Relaxed structures from a DFT study of Ti substituting for Ni at the (101) twin boundary in MnP-type NiSi

They can include metastable forms and reference structures, such as a clean host or a free molecule. Learned potentials proposed many of the starting structures, and made any amorphous part.

A periodic cell (Ni111Si112Ti), relaxed in r2SCAN with the first 40 atoms held:
224
Lattice="6.6893 7.5588 0 -6.6893 7.5588 0 0 0 26.6576" pbc="T T T"
Si -4.18 5.128 0.208
Si 2.509 5.129 0.208
Si -0.836 4.463 0.3
Ni -2.244 6.385 0.345
Ni 0.572 6.385 0.345
Ni 4.445 6.385 0.345
Si -0.836 12.023 0.3
Ni 0.572 13.943 0.345
Ni -2.636 4.137 1.7
Ni 0.964 4.137 1.699
Ni -2.636 11.696 1.7
Ni 0.964 11.696 1.699
Si 0.841 1.821 1.822
Ni -4.182 7.773 1.778
Ni 2.507 7.773 1.778
Si -2.514 9.378 1.822
Si 0.841 9.38 1.822
Si 4.175 9.378 1.822
Ni -0.835 7.816 1.908
Ni 5.854 7.816 1.908
Ni -0.835 4.036 24.75
Ni -0.835 11.595 24.75
Si -2.514 5.599 24.836
Si 0.841 5.6 24.835
Si 4.175 5.599 24.836
Si 0.841 13.159 24.835
Ni 2.507 3.994 24.88
Ni 2.507 11.553 24.88
Ni -5.725 7.917 24.958
Ni -2.636 7.916 24.958
Ni 0.964 7.916 24.958
Ni 4.053 7.916 24.958
Ni -2.244 2.605 26.313
Ni 0.572 2.605 26.313
Ni -2.244 10.165 26.313
Ni 0.572 10.164 26.313
Si -0.836 8.243 26.357
Si 5.853 8.243 26.357
Si -4.18 8.908 26.449
Si 2.509 8.908 26.449
Si -2.51 6.305 2.581
Si 0.831 6.303 2.582
Si 4.18 6.303 2.58
Si 0.827 13.861 2.583
Si -0.838 4.369 3.184
Si -0.842 11.927 3.19
Si 2.506 4.404 3.31
Si 2.506 11.966 3.307
Si -4.189 8.86 3.821
Si 2.503 8.864 3.82
Si -0.842 1.302 3.88
Si -0.842 8.864 3.877
Ni -2.509 2.868 4.012
Ni 0.826 2.865 4.018
Ni -2.513 10.423 4.017
Ni 0.826 10.429 4.016
Ni -4.188 6.609 4.127
Ni -0.842 6.574 4.133
Ni 2.505 6.61 4.128
Ni -0.846 14.131 4.137
Ni -5.856 8.208 5.448
Ni -2.525 8.212 5.442
Ni 0.837 8.218 5.438
Ni 4.166 8.211 5.44
Ni -0.842 4.365 5.487
Ni 2.501 4.362 5.534
Ni -0.848 11.927 5.498
Ni 2.504 11.927 5.53
Si 0.83 5.95 5.669
Si -2.513 5.951 5.676
Si 4.173 5.953 5.69
Si 0.826 13.501 5.673
Si -2.511 2.856 6.275
Si 0.826 2.851 6.281
Si -2.524 10.413 6.281
Si 0.822 10.421 6.283
Si -4.188 8.485 7.02
Si -0.846 8.488 6.994
Si 2.504 8.496 7.009
Si 5.833 8.477 7.006
Si -4.181 5.408 7.633
Si -0.835 5.391 7.621
Si 2.491 5.397 7.633
Si -0.877 12.952 7.648
Ni -0.841 3.132 7.837
Ni -5.875 6.976 7.771
Ni -2.507 6.987 7.798
Ni 0.828 6.985 7.768
Ni 4.153 6.978 7.817
Ni -0.864 10.697 7.845
Ni 2.509 10.697 7.845
Ni 2.492 3.131 7.857
Ni -2.497 4.789 9.171
Ni 0.844 4.752 9.18
Ni 4.103 4.784 9.223
Ni 0.828 12.324 9.153
Ni -4.194 8.49 9.284
Ni -0.844 8.478 9.257
Ni 2.511 8.474 9.277
Ni 5.818 8.462 9.267
Si 0.801 2.476 9.447
Si 0.84 10.05 9.399
Si -2.535 10.052 9.438
Si 4.18 10.055 9.412
Si 0.831 6.94 9.998
Si -5.868 6.96 10.003
Si -2.52 7.002 10.087
Si 4.148 6.975 10.124
Si -4.172 5.088 10.707
Si -0.86 12.62 10.716
Si -0.845 5.096 10.757
Si 2.466 5.027 10.907
Si -0.794 9.568 11.347
Ni -2.523 3.548 11.391
Ni 0.739 3.573 11.447
Si 2.493 9.566 11.441
Ni -2.489 11.101 11.448
Ni 0.849 11.167 11.396
Si -0.88 1.944 11.463
Si -4.213 9.573 11.49
Ni -4.283 7.243 11.595
Ni 5.941 7.214 11.6
Ni -0.75 7.257 11.607
Ni 2.376 7.262 11.618
Ni -4.019 4.947 12.971
Ni -1.181 4.972 12.991
Si -2.542 6.871 13.049
Si 4.193 6.894 13.016
Ni -0.93 12.516 12.976
Si 0.856 14.055 13.134
Si 0.721 8.015 13.161
Ti 1.251 5.408 13.27
Si 0.828 2.599 13.469
Ni -1.335 8.915 13.515
Si 0.855 10.721 13.547
Si -2.465 3.094 13.598
Si -2.643 10.891 13.65
Ni -1.038 1.189 13.673
Ni -4 8.781 13.666
Ni 2.764 8.777 13.669
Ni -0.656 3.489 15.029
Ni -0.828 11.022 15.047
Ni 2.315 3.464 15.062
Si -0.793 5.82 15.145
Ni 2.507 11.024 15.07
Si -4.183 5.768 15.155
Ni 1.006 7.251 15.239
Ni 4.17 7.299 15.231
Ni -5.856 7.366 15.18
Ni -2.532 7.363 15.226
Si -0.837 13.321 15.152
Si 2.608 5.665 15.42
Si -0.802 8.788 15.776
Si -0.829 1.284 15.91
Si -4.184 8.851 15.935
Si 2.548 8.879 15.947
Si -2.442 3.217 16.556
Si 0.829 10.733 16.583
Si -2.536 10.751 16.559
Si 0.817 3.173 16.712
Si -2.498 6.284 17.191
Si 0.848 13.818 17.189
Si 0.855 6.245 17.29
Si 4.212 6.265 17.272
Ni -4.162 4.71 17.357
Ni -0.846 4.719 17.386
Ni 0.816 8.528 17.437
Ni -0.817 12.254 17.368
Ni 0.829 0.961 17.49
Ni 2.538 4.669 17.473
Ni -2.464 8.559 17.457
Ni 4.215 8.553 17.48
Ni -4.17 6.914 18.79
Ni -0.841 6.914 18.811
Ni 2.529 6.923 18.844
Ni 5.875 6.91 18.81
Ni 0.842 10.76 18.843
Ni -2.498 3.205 18.852
Ni 0.845 3.206 18.921
Ni -2.495 10.755 18.856
Si -4.161 9.173 19.009
Si -0.826 9.176 19.022
Si 2.511 9.183 18.991
Si -0.826 1.616 19.052
Si -0.82 12.26 19.638
Si 2.515 12.268 19.622
Si -0.842 4.711 19.657
Si 2.529 4.71 19.707
Si -5.84 6.633 20.372
Si -2.508 6.639 20.374
Si 0.836 6.638 20.377
Si 4.205 6.635 20.389
Si 0.844 2.163 21.005
Si -2.498 9.729 20.976
Si 0.842 9.73 20.962
Si 4.188 9.733 20.973
Ni -4.172 8.144 21.125
Ni 2.517 8.154 21.12
Ni -2.521 4.434 21.209
Ni 0.835 4.433 21.228
Ni -0.828 8.146 21.159
Ni 5.86 8.143 21.174
Ni -2.483 11.988 21.224
Ni 0.855 11.99 21.206
Ni -0.839 2.796 22.528
Ni -4.171 10.393 22.532
Ni -0.827 10.352 22.521
Ni 2.507 10.385 22.524
Ni -5.851 6.648 22.637
Ni -2.507 6.646 22.638
Ni 0.832 6.644 22.641
Ni 4.196 6.645 22.649
Si -4.18 5.08 22.836
Si -0.843 5.084 22.782
Si 2.515 5.086 22.837
Si -0.821 12.642 22.782
Si -4.178 8.187 23.349
Si 2.509 8.181 23.345
Si -0.834 8.147 23.466
Si 5.855 8.151 23.476
Si 0.835 2.526 24.075
Si -2.499 10.082 24.075
Si 0.835 10.08 24.076
Si 4.181 10.082 24.076

A periodic cell (Ni111Si112Ti), relaxed in r2SCAN with the first 40 atoms held:
224
Lattice="6.6893 7.5588 0 -6.6893 7.5588 0 0 0 26.6576" pbc="T T T"
Si -4.18 5.128 0.208
Si 2.509 5.129 0.208
Si -0.836 4.463 0.3
Ni -2.244 6.385 0.345
Ni 0.572 6.385 0.345
Ni 4.445 6.385 0.345
Si -0.836 12.023 0.3
Ni 0.572 13.943 0.345
Ni -2.636 4.137 1.7
Ni 0.964 4.137 1.699
Ni -2.636 11.696 1.7
Ni 0.964 11.696 1.699
Si 0.841 1.821 1.822
Ni -4.182 7.773 1.778
Ni 2.507 7.773 1.778
Si -2.514 9.378 1.822
Si 0.841 9.38 1.822
Si 4.175 9.378 1.822
Ni -0.835 7.816 1.908
Ni 5.854 7.816 1.908
Ni -0.835 4.036 24.75
Ni -0.835 11.595 24.75
Si -2.514 5.599 24.836
Si 0.841 5.6 24.835
Si 4.175 5.599 24.836
Si 0.841 13.159 24.835
Ni 2.507 3.994 24.88
Ni 2.507 11.553 24.88
Ni -5.725 7.917 24.958
Ni -2.636 7.916 24.958
Ni 0.964 7.916 24.958
Ni 4.053 7.916 24.958
Ni -2.244 2.605 26.313
Ni 0.572 2.605 26.313
Ni -2.244 10.165 26.313
Ni 0.572 10.164 26.313
Si -0.836 8.243 26.357
Si 5.853 8.243 26.357
Si -4.18 8.908 26.449
Si 2.509 8.908 26.449
Si -2.504 6.304 2.582
Si 0.837 6.304 2.582
Si 4.184 6.303 2.58
Si 0.832 13.862 2.582
Si -0.834 4.371 3.184
Si -0.835 11.927 3.186
Si 2.513 4.403 3.312
Si 2.509 11.965 3.307
Si -4.177 8.864 3.821
Si 2.511 8.861 3.822
Si -0.833 1.306 3.877
Si -0.83 8.86 3.879
Ni -2.503 2.867 4.012
Ni 0.836 2.87 4.016
Ni -2.498 10.424 4.017
Ni 0.835 10.424 4.018
Ni -4.179 6.61 4.127
Ni -0.831 6.572 4.132
Ni 2.515 6.608 4.131
Ni -0.837 14.132 4.133
Ni -5.843 8.219 5.438
Ni -2.503 8.211 5.442
Ni 0.85 8.208 5.448
Ni 4.183 8.211 5.44
Ni -0.831 4.369 5.487
Ni 2.522 4.368 5.539
Ni -0.828 11.922 5.492
Ni 2.515 11.923 5.529
Si 0.844 5.942 5.673
Si -2.501 5.951 5.675
Si 4.192 5.953 5.69
Si 0.841 13.509 5.667
Si -2.502 2.856 6.275
Si 0.843 2.862 6.283
Si -2.49 10.413 6.281
Si 0.839 10.41 6.28
Si -4.171 8.495 6.999
Si -0.83 8.479 7.014
Si 2.527 8.482 7.011
Si 5.857 8.49 7.004
Si -4.184 5.398 7.633
Si -0.839 5.4 7.62
Si -0.821 12.948 7.619
Si 2.547 5.401 7.66
Ni -0.838 3.135 7.84
Ni 2.535 3.141 7.849
Ni -5.851 6.984 7.768
Ni -2.512 6.986 7.797
Ni 0.851 6.976 7.771
Ni 4.208 6.979 7.815
Ni 2.511 10.692 7.842
Ni -0.822 10.687 7.853
Ni -2.515 4.788 9.17
Ni 0.843 4.765 9.154
Ni -2.428 12.342 9.221
Ni 0.826 12.31 9.177
Ni -4.173 8.479 9.258
Ni -0.825 8.49 9.283
Ni 2.543 8.461 9.267
Ni 5.853 8.473 9.276
Si 0.831 2.491 9.4
Si 0.868 10.034 9.447
Si -2.482 10.053 9.438
Si 4.182 10.053 9.411
Si -5.851 6.939 9.999
Si 0.845 6.961 10.004
Si -2.497 7 10.086
Si 4.214 6.974 10.122
Si -0.845 5.088 10.708
Si 2.533 5.059 10.716
Si -4.172 5.095 10.752
Si -0.792 12.585 10.903
Si -0.825 2.005 11.439
Ni -2.496 3.548 11.391
Ni 0.82 3.607 11.396
Si -4.223 9.57 11.35
Ni -2.528 11.103 11.447
Ni 0.932 11.131 11.445
Si 2.549 9.502 11.461
Si -0.808 9.573 11.49
Ni -0.739 7.243 11.597
Ni 2.42 7.213 11.597
Ni -4.264 7.257 11.603
Ni 5.981 7.261 11.617
Ni -0.998 4.947 12.97
Ni -3.852 4.968 12.987
Ni 2.604 4.957 12.975
Si 4.166 6.891 13.016
Si 0.816 6.492 13.131
Si -2.48 6.865 13.052
Si -5.74 8 13.156
Ti 0.402 12.96 13.272
Si 0.816 3.136 13.542
Ni -3.689 8.912 13.518
Si 0.844 10.159 13.469
Si -2.553 3.097 13.598
Si -2.38 10.89 13.648
Ni 2.711 8.748 13.673
Ni -1.018 8.782 13.665
Ni 5.601 8.78 13.668
Ni 2.493 3.462 15.047
Ni 2.329 11.048 15.03
Ni -0.832 3.466 15.069
Si -4.23 5.82 15.141
Si 2.506 5.763 15.149
Ni -0.647 11.023 15.06
Si -0.839 5.769 15.152
Ni -6.027 7.252 15.24
Ni 4.19 7.299 15.231
Ni -2.49 7.362 15.226
Ni 0.835 7.367 15.178
Si -0.94 13.223 15.427
Si -4.216 8.789 15.781
Si -0.877 1.322 15.946
Si 2.501 8.842 15.91
Si -0.835 8.852 15.934
Si -2.573 3.219 16.556
Si 0.84 3.175 16.587
Si -2.482 10.75 16.559
Si 0.851 10.732 16.711
Si -2.52 6.283 17.191
Si 0.823 6.26 17.187
Si 4.15 6.266 17.274
Si 0.813 13.805 17.292
Ni 0.852 0.969 17.438
Ni -4.173 4.72 17.385
Ni -0.856 4.711 17.356
Ni 2.49 4.696 17.367
Ni 0.84 8.52 17.488
Ni -2.55 8.559 17.457
Ni 4.149 8.554 17.48
Ni -0.867 12.228 17.477
Ni 0.825 3.202 18.845
Ni -4.179 6.917 18.806
Ni -0.849 6.912 18.793
Ni 2.484 6.913 18.805
Ni -2.522 3.206 18.852
Ni 5.83 6.92 18.851
Ni -2.525 10.755 18.857
Ni 0.822 10.765 18.921
Si -0.843 1.617 19.005
Si -4.195 9.183 19.01
Si -0.858 9.166 19.023
Si 2.495 9.182 19.039
Si -0.844 4.704 19.627
Si 2.491 4.707 19.634
Si -4.176 4.718 19.653
Si -0.857 12.262 19.714
Si -5.859 6.636 20.378
Si -2.505 6.64 20.373
Si 0.815 6.633 20.372
Si 4.159 6.635 20.389
Si 0.828 2.17 20.962
Si -2.517 9.729 20.976
Si 0.827 9.722 21.005
Si 4.176 9.732 20.974
Ni -4.189 8.145 21.118
Ni 2.501 8.142 21.13
Ni -2.508 4.433 21.209
Ni 0.827 4.431 21.206
Ni -0.845 8.145 21.168
Ni 5.845 8.152 21.161
Ni -2.547 11.989 21.226
Ni 0.848 11.992 21.229
Ni -0.837 2.791 22.519
Ni 2.496 2.828 22.527
Ni -0.848 10.356 22.527
Ni 2.51 10.391 22.534
Ni -5.86 6.644 22.641
Ni -2.505 6.646 22.638
Ni 0.823 6.648 22.637
Ni 4.173 6.645 22.648
Si -4.177 5.084 22.838
Si -0.839 5.081 22.78
Si 2.493 5.082 22.839
Si -0.845 12.644 22.781
Si -4.184 8.183 23.345
Si 2.506 8.188 23.352
Si -0.841 8.15 23.472
Si 5.851 8.145 23.466
Si 0.829 2.521 24.076
Si -2.514 10.083 24.076
Si 0.83 10.084 24.074
Si 4.185 10.082 24.076

A slab (Ni111Si112Ti), relaxed in r2SCAN with the first 40 atoms held:
224
Lattice="6.6893 7.5588 0 -6.6893 7.5588 0 0 0 38.27" pbc="T T F"
Ni -0.835 4.032 16.086
Ni -0.835 11.591 16.086
Ni 2.51 3.987 16.232
Si -2.513 5.596 16.167
Si 0.843 5.596 16.166
Si 4.176 5.596 16.167
Ni 2.51 11.546 16.232
Si 0.843 13.155 16.166
Ni -5.717 7.916 16.297
Ni -2.641 7.917 16.297
Ni 0.972 7.916 16.297
Ni 4.048 7.916 16.297
Ni -2.233 2.606 17.647
Ni 0.563 2.605 17.648
Ni -2.233 10.165 17.647
Ni 0.563 10.163 17.648
Si -0.835 8.24 17.679
Si 5.854 8.24 17.679
Si -4.179 8.942 17.774
Si 2.51 8.942 17.774
Si -4.178 5.164 18.203
Si 2.511 5.164 18.203
Si -0.835 4.461 18.295
Ni -2.232 6.383 18.331
Ni 0.562 6.382 18.329
Ni 4.457 6.383 18.331
Si -0.835 12.02 18.295
Ni 0.562 13.941 18.329
Ni -2.638 4.144 19.686
Ni 0.971 4.143 19.681
Ni -2.638 11.704 19.686
Ni 0.971 11.702 19.681
Si 0.845 1.825 19.814
Ni -4.18 7.777 19.752
Ni 2.509 7.777 19.752
Si -2.514 9.383 19.81
Si 0.845 9.383 19.814
Si 4.175 9.383 19.81
Ni -0.833 7.823 19.89
Ni 5.856 7.823 19.89
Ni -0.836 3.483 6.494
Ni 2.509 3.48 6.497
Si -4.181 5.72 6.549
Si 2.511 5.721 6.549
Ni -5.85 7.279 6.548
Ni -2.513 7.28 6.549
Ni 0.842 7.279 6.549
Ni 4.18 7.279 6.549
Ni -0.836 11.039 6.494
Ni 2.509 11.038 6.497
Si -0.836 5.726 6.552
Si -0.835 13.282 6.551
Si -0.835 1.274 7.085
Si -4.182 8.832 7.095
Si -0.836 8.831 7.087
Si 2.51 8.832 7.095
Si -2.506 3.148 7.881
Si 0.835 3.147 7.88
Si -2.506 10.706 7.881
Si 0.835 10.705 7.88
Si -2.507 6.267 8.539
Si 0.837 6.268 8.539
Si 4.184 6.267 8.539
Si 0.836 13.826 8.539
Ni -0.835 4.716 8.749
Ni 2.51 4.717 8.748
Ni -0.835 12.274 8.749
Ni 2.509 12.275 8.748
Ni 0.831 0.974 8.789
Ni -2.503 8.533 8.789
Ni 0.832 8.533 8.789
Ni 4.188 8.533 8.789
Ni -2.508 3.211 10.178
Ni 0.836 3.211 10.178
Ni -4.181 6.922 10.15
Ni -0.835 6.919 10.156
Ni 2.51 6.922 10.15
Ni 5.854 6.919 10.156
Ni -2.508 10.769 10.178
Ni 0.836 10.769 10.178
Si -0.837 1.619 10.32
Si -4.182 9.183 10.304
Si -0.837 9.177 10.32
Si 2.509 9.183 10.304
Si -0.834 4.713 10.988
Si 2.511 4.719 10.983
Si -0.834 12.272 10.988
Si 2.511 12.278 10.984
Si -5.854 6.637 11.705
Si -2.505 6.638 11.705
Si 0.836 6.637 11.705
Si 4.184 6.638 11.705
Si 0.837 2.176 12.283
Si -2.505 9.734 12.283
Si 0.837 9.734 12.283
Si 4.184 9.734 12.284
Ni -4.18 8.157 12.446
Ni 2.51 8.157 12.446
Ni -0.834 8.155 12.488
Ni 5.856 8.155 12.488
Ni -2.512 4.43 12.551
Ni 0.845 4.431 12.551
Ni -2.512 11.989 12.551
Ni 0.845 11.989 12.551
Ni -0.836 2.787 13.849
Ni -0.836 10.346 13.849
Ni -4.18 10.383 13.854
Ni 2.509 10.383 13.854
Ni -5.858 6.643 13.976
Ni -2.504 6.643 13.975
Ni 0.832 6.643 13.976
Ni 4.186 6.643 13.975
Si -0.836 5.077 14.112
Si -0.836 12.636 14.112
Si -4.18 5.074 14.173
Si 2.51 5.074 14.173
Si -4.18 8.181 14.674
Si 2.51 8.181 14.674
Si -0.835 8.145 14.798
Si 5.854 8.145 14.798
Si 0.834 2.522 15.406
Si -2.506 10.081 15.405
Si 0.834 10.081 15.406
Si 4.183 10.081 15.405
Si -2.504 6.31 20.574
Si 0.833 6.307 20.569
Si 4.185 6.311 20.573
Si 0.834 13.866 20.569
Si -0.832 4.372 21.181
Si -0.835 11.933 21.18
Si 2.509 4.411 21.304
Si 2.507 11.967 21.305
Si -4.18 8.861 21.805
Si 2.508 8.866 21.806
Si -0.833 1.31 21.864
Si -0.835 8.864 21.863
Ni -2.504 2.871 22.008
Ni 0.837 2.872 22.006
Ni -2.504 10.429 22.005
Ni 0.829 10.431 22.006
Ni -4.186 6.611 22.124
Ni -0.83 6.575 22.13
Ni 2.505 6.615 22.125
Ni -0.833 14.138 22.13
Ni -5.846 8.221 23.437
Ni -2.511 8.208 23.427
Ni 0.843 8.22 23.437
Ni 4.177 8.225 23.431
Ni -0.822 4.375 23.495
Ni 2.513 4.381 23.537
Ni -0.836 11.939 23.496
Ni 2.498 11.934 23.536
Si -2.506 5.942 23.665
Si 0.842 5.966 23.7
Si 4.184 5.962 23.671
Si 0.831 13.526 23.7
Si -2.506 2.867 24.275
Si 0.851 2.865 24.277
Si -2.506 10.41 24.265
Si 0.818 10.424 24.276
Si -0.827 0.944 24.989
Si -4.18 8.5 24.99
Si -0.833 8.493 24.986
Si 2.502 8.509 24.993
Si -0.817 5.406 25.643
Si -4.2 5.414 25.655
Si 2.52 5.414 25.663
Ni -2.507 6.983 25.748
Si -0.847 12.965 25.651
Ni -0.825 3.152 25.837
Ni -5.863 6.99 25.832
Ni 0.844 6.989 25.833
Ni 4.182 7.009 25.766
Ni -0.86 10.71 25.846
Ni 2.497 10.714 25.842
Ni 2.534 3.154 25.852
Ni -2.506 4.758 27.174
Ni 0.861 4.787 27.233
Ni -4.179 8.443 27.237
Ni -0.834 8.443 27.237
Ni 0.814 12.347 27.233
Ni -0.821 0.94 27.251
Ni 4.183 4.749 27.27
Ni 2.498 8.499 27.25
Si 0.865 2.508 27.402
Si 0.808 10.067 27.401
Si 4.183 10.089 27.427
Si -2.506 10.071 27.523
Si -2.507 6.907 27.972
Si 4.182 6.97 27.982
Si -5.865 6.99 28.183
Si 0.85 6.989 28.183
Si -4.194 5.024 28.814
Si -0.821 5.023 28.812
Si 2.525 5.098 28.839
Si -0.849 12.656 28.838
Si -0.888 2.054 29.27
Si -4.139 9.468 29.259
Si -0.875 9.466 29.259
Si 2.562 9.612 29.268
Ni 0.914 3.492 29.485
Ni 0.762 11.049 29.485
Ni -2.509 3.632 29.645
Ni -3.984 7.201 29.646
Ni -1.032 7.201 29.647
Ni 2.708 7.342 29.634
Ni 5.654 7.343 29.634
Ti -2.506 11.094 30.377
Ni -0.37 5.09 31.001
Ni 2.144 5.287 31.026
Ni 2.039 12.65 31.002
Ni -0.474 12.847 31.025
Si -2.509 5.826 31.137
Si -5.863 7.174 31.093
Si 0.845 7.174 31.091
Ni -0.309 1.699 31.297
Si 4.18 6.171 31.333
Si -2.51 8.337 31.31
Ni -4.591 9.06 31.335
Ni -0.428 9.059 31.337
Ni 1.978 9.26 31.293
Si 4.179 8.559 31.365
Si 1.147 3.462 31.81
Si 0.52 11.021 31.81

A slab (Ni111Si112Ti), relaxed in r2SCAN with the first 40 atoms held:
224
Lattice="6.6893 7.5588 0 -6.6893 7.5588 0 0 0 38.27" pbc="T T F"
Ni -0.835 4.032 16.086
Ni -0.835 11.591 16.086
Ni 2.51 3.987 16.232
Si -2.513 5.596 16.167
Si 0.843 5.596 16.166
Si 4.176 5.596 16.167
Ni 2.51 11.546 16.232
Si 0.843 13.155 16.166
Ni -5.717 7.916 16.297
Ni -2.641 7.917 16.297
Ni 0.972 7.916 16.297
Ni 4.048 7.916 16.297
Ni -2.233 2.606 17.647
Ni 0.563 2.605 17.648
Ni -2.233 10.165 17.647
Ni 0.563 10.163 17.648
Si -0.835 8.24 17.679
Si 5.854 8.24 17.679
Si -4.179 8.942 17.774
Si 2.51 8.942 17.774
Si -4.178 5.164 18.203
Si 2.511 5.164 18.203
Si -0.835 4.461 18.295
Ni -2.232 6.383 18.331
Ni 0.562 6.382 18.329
Ni 4.457 6.383 18.331
Si -0.835 12.02 18.295
Ni 0.562 13.941 18.329
Ni -2.638 4.144 19.686
Ni 0.971 4.143 19.681
Ni -2.638 11.704 19.686
Ni 0.971 11.702 19.681
Si 0.845 1.825 19.814
Ni -4.18 7.777 19.752
Ni 2.509 7.777 19.752
Si -2.514 9.383 19.81
Si 0.845 9.383 19.814
Si 4.175 9.383 19.81
Ni -0.833 7.823 19.89
Ni 5.856 7.823 19.89
Ni -0.835 3.483 6.493
Ni 2.509 3.48 6.497
Si -4.181 5.721 6.549
Si 2.511 5.721 6.549
Ni -5.85 7.279 6.548
Ni -2.513 7.28 6.549
Ni 0.842 7.28 6.548
Ni 4.18 7.279 6.549
Ni -0.835 11.04 6.493
Ni 2.509 11.039 6.497
Si -0.836 5.726 6.551
Si -0.835 13.282 6.55
Si -0.835 1.274 7.085
Si -4.182 8.833 7.095
Si -0.836 8.831 7.087
Si 2.51 8.832 7.095
Si -2.506 3.148 7.88
Si 0.835 3.148 7.88
Si -2.506 10.706 7.88
Si 0.835 10.706 7.88
Si -2.507 6.268 8.539
Si 0.837 6.268 8.538
Si 4.184 6.268 8.539
Si 0.836 13.827 8.539
Ni -0.835 4.717 8.748
Ni 2.51 4.717 8.748
Ni -0.835 12.274 8.749
Ni 2.509 12.276 8.748
Ni 0.831 0.975 8.789
Ni -2.503 8.533 8.788
Ni 0.832 8.533 8.789
Ni 4.188 8.533 8.788
Ni -4.18 6.922 10.15
Ni 2.51 6.922 10.15
Ni -2.508 3.211 10.178
Ni 0.836 3.211 10.178
Ni -0.835 6.919 10.156
Ni 5.854 6.919 10.156
Ni -2.508 10.77 10.178
Ni 0.836 10.77 10.178
Si -0.837 1.619 10.32
Si -4.181 9.183 10.303
Si -0.837 9.178 10.319
Si 2.509 9.183 10.303
Si -0.834 4.714 10.988
Si 2.511 4.719 10.983
Si -0.834 12.272 10.988
Si 2.511 12.278 10.983
Si -5.854 6.637 11.705
Si -2.505 6.638 11.705
Si 0.835 6.638 11.704
Si 4.184 6.638 11.705
Si 0.837 2.176 12.283
Si -2.505 9.734 12.283
Si 0.837 9.735 12.283
Si 4.184 9.734 12.283
Ni -4.18 8.157 12.445
Ni 2.51 8.157 12.445
Ni -0.834 8.156 12.487
Ni 5.856 8.156 12.488
Ni -2.512 4.431 12.551
Ni 0.845 4.431 12.551
Ni -2.512 11.989 12.551
Ni 0.845 11.99 12.551
Ni -0.836 2.787 13.849
Ni -0.836 10.346 13.849
Ni -4.18 10.383 13.854
Ni 2.509 10.383 13.854
Ni -5.858 6.643 13.975
Ni -2.504 6.643 13.975
Ni 0.832 6.643 13.975
Ni 4.186 6.643 13.975
Si -0.835 5.077 14.112
Si -0.835 12.636 14.112
Si -4.18 5.074 14.173
Si 2.51 5.074 14.173
Si -4.18 8.181 14.673
Si 2.51 8.181 14.674
Si -0.835 8.145 14.798
Si 5.854 8.145 14.798
Si 0.835 2.522 15.405
Si -2.506 10.081 15.405
Si 0.834 10.081 15.405
Si 4.183 10.08 15.405
Si -2.505 6.31 20.571
Si 0.834 6.308 20.569
Si 4.186 6.31 20.572
Si 0.834 13.867 20.569
Si -0.834 4.373 21.174
Si -0.832 11.93 21.177
Si 2.508 4.408 21.303
Si 2.508 11.967 21.303
Si -4.182 8.865 21.811
Si 2.511 8.861 21.811
Si -0.836 1.303 21.87
Si -0.834 8.865 21.869
Ni -2.503 2.868 22.01
Ni 0.829 2.87 22.009
Ni -2.504 10.429 22.007
Ni 0.835 10.427 22.009
Ni -4.183 6.614 22.122
Ni -0.834 6.577 22.124
Ni 2.508 6.613 22.121
Ni -0.833 14.134 22.127
Ni -5.847 8.22 23.449
Ni -2.514 8.22 23.435
Ni 0.847 8.219 23.447
Ni 4.177 8.215 23.44
Ni -0.832 4.374 23.483
Ni 2.504 4.38 23.532
Ni -0.827 11.934 23.486
Ni 2.509 11.932 23.532
Si -2.507 5.954 23.664
Si 0.836 5.965 23.682
Si 4.184 5.951 23.671
Si 0.84 13.523 23.687
Si -2.51 2.856 24.276
Si 0.827 2.865 24.28
Si -2.501 10.424 24.273
Si 0.842 10.419 24.279
Si -0.832 0.939 25.019
Si -4.182 8.503 25.012
Si -0.837 8.503 25.008
Si 2.511 8.491 25.027
Si -0.848 5.401 25.609
Si -0.819 12.962 25.618
Si -4.187 5.401 25.651
Si 2.507 5.422 25.651
Ni -0.853 3.143 25.842
Ni 2.512 3.156 25.834
Ni -5.848 6.99 25.829
Ni -2.513 6.991 25.762
Ni 0.819 6.998 25.82
Ni 4.198 6.991 25.77
Ni -0.826 10.706 25.839
Ni 2.512 10.702 25.856
Ni -2.5 4.732 27.196
Ni 0.804 4.791 27.162
Ni -2.469 12.322 27.171
Ni 0.819 12.333 27.2
Ni -0.82 0.927 27.296
Ni -4.187 8.479 27.28
Ni -0.847 8.517 27.284
Ni 2.51 8.495 27.292
Si 0.842 2.5 27.387
Si -2.536 10.085 27.438
Si 0.848 10.067 27.445
Si 4.19 10.057 27.492
Si -2.497 6.937 27.988
Si 4.213 6.95 28.009
Si 0.785 7.008 28.142
Si -5.829 6.962 28.172
Si 2.48 5.097 28.686
Si -4.18 5.028 28.759
Si -0.831 5.059 28.763
Si -0.836 12.591 28.832
Si -0.786 1.984 29.435
Ni 0.88 3.533 29.376
Si -4.157 9.511 29.433
Si -0.919 9.617 29.371
Si 2.525 9.524 29.465
Ni 0.855 11.075 29.489
Ni -2.62 11.215 29.523
Ni -2.489 3.592 29.633
Ni -3.981 7.199 29.626
Ni 2.612 7.217 29.554
Ni 5.758 7.2 29.65
Ni -1.03 7.272 29.652
Si 4.114 5.995 30.797
Ni 2.071 5.092 30.94
Si -2.465 5.859 30.9
Ni -0.42 5.021 30.963
Ni 2.181 12.606 30.988
Si -5.784 6.941 31.061
Si 0.757 7.014 31.076
Ti -0.648 12.123 31.343
Ni -0.221 9.124 31.382
Si 4.285 9.542 31.373
Si -2.395 9.842 31.414
Ni -0.313 1.256 31.514
Ni 2.272 8.646 31.541
Ni -4.471 8.862 31.522
Si 0.904 3.132 31.622
Si 1.395 10.642 31.793
